Relaxed structures: Fm-3m Cu(100) on Pm-3m ScF3(100)

5 cells of Cu(100) on 2 of ScF3(100), with [031] along [011]; the film is strained by +1.0% and +1.0% in the plane and −1.5% along its normal. The learned potential PET-MAD placed the film on the substrate, for up to three pairs of terminations. DFT then relaxed up to 6 Å on each side of the interface, with the rest of the substrate held and the rest of the film rigid, and the same atoms of each slab alone.

The interface (Cu35F30Sc10), relaxed in r2SCAN+rVV10:
75
Lattice="4.0316 4.0316 0 -4.0316 4.0316 0 0 0 46.08" pbc="T T F"
F 0.011 0.033 7.052
Sc 4.031 4.031 8.882
F 0.006 2.064 8.984
F -1.969 4.018 8.985
F 1.966 4.043 8.965
F -0.019 5.997 8.958
Sc -0.001 4.03 9.182
F 0.004 4.041 11.106
F 4.026 4.034 11.077
Sc 0 0 13.098
F 0 2.016 13.098
F -2.016 4.032 13.098
Sc 0 4.032 13.098
F 2.016 4.032 13.098
F 0 6.047 13.098
F 0 0 15.114
F 0 4.032 15.114
Sc 0 0 17.13
F 0 2.016 17.13
F -2.016 4.032 17.13
Sc 0 4.032 17.13
F 2.016 4.032 17.13
F 0 6.047 17.13
F 0 0 19.145
F 0 4.032 19.145
Sc 0 0 21.161
F 0 2.016 21.161
F -2.016 4.032 21.161
Sc 0 4.032 21.161
F 2.016 4.032 21.161
F 0 6.047 21.161
F 0.009 4.03 23.145
F 4.019 4.041 23.202
Sc -0.003 4.036 25.148
Sc -0.001 0.004 25.215
F 0.081 2.004 25.2
F -2.036 3.953 25.158
F 2.031 4.116 25.203
F -0.081 6.069 25.178
F -0.05 4.059 27.073
Cu -2.982 3.731 28.63
Cu 2.743 4.443 28.642
Cu 1.895 2.065 28.686
Cu -0.573 2.777 28.659
Cu 0.321 5.403 28.655
Cu 0.285 1.274 30.385
Cu 1.079 3.698 30.361
Cu -1.321 4.475 30.361
Cu 1.894 6.102 30.365
Cu -0.528 6.899 30.385
Cu 1.893 2.071 32.131
Cu -0.527 2.881 32.13
Cu -2.944 3.687 32.12
Cu 2.7 4.486 32.122
Cu 0.284 5.294 32.129
Cu 0.281 1.265 33.879
Cu 1.088 3.684 33.879
Cu -1.331 4.49 33.879
Cu 1.894 6.103 33.879
Cu -0.525 6.909 33.879
Cu 1.894 2.072 35.605
Cu -0.525 2.878 35.605
Cu -2.944 3.684 35.605
Cu 2.7 4.491 35.605
Cu 0.281 5.297 35.605
Cu 0.28 1.263 37.36
Cu 1.086 3.682 37.36
Cu -1.333 4.488 37.36
Cu 1.892 6.101 37.36
Cu -0.527 6.907 37.36
Cu 1.893 2.068 39.052
Cu -0.526 2.875 39.052
Cu -2.945 3.681 39.052
Cu 2.699 4.487 39.052
Cu 0.28 5.294 39.052

The strained slab of Fm-3m Cu(100) alone (Cu35), relaxed in r2SCAN+rVV10:
35
Lattice="4.0316 4.0316 0 -4.0316 4.0316 0 0 0 24" pbc="T T F"
Cu 1.887 2.081 6.796
Cu -0.533 2.886 6.796
Cu -2.952 3.694 6.797
Cu 2.694 4.499 6.797
Cu 0.275 5.307 6.796
Cu 0.274 1.275 8.497
Cu 1.08 3.694 8.496
Cu -1.338 4.5 8.496
Cu 1.887 6.113 8.497
Cu -0.532 6.919 8.497
Cu 1.887 2.082 10.252
Cu -0.532 2.888 10.252
Cu -2.951 3.694 10.252
Cu 2.693 4.5 10.251
Cu 0.274 5.307 10.252
Cu 0.275 1.275 12.002
Cu 1.081 3.694 12.002
Cu -1.338 4.5 12.002
Cu 1.887 6.113 12.002
Cu -0.532 6.92 12.002
Cu 1.887 2.082 13.728
Cu -0.532 2.888 13.728
Cu -2.951 3.695 13.728
Cu 2.694 4.501 13.728
Cu 0.275 5.307 13.728
Cu 0.273 1.273 15.482
Cu 1.079 3.692 15.482
Cu -1.34 4.498 15.482
Cu 1.886 6.111 15.482
Cu -0.533 6.917 15.482
Cu 1.886 2.079 17.174
Cu -0.533 2.885 17.174
Cu -2.952 3.691 17.174
Cu 2.692 4.497 17.174
Cu 0.274 5.304 17.174
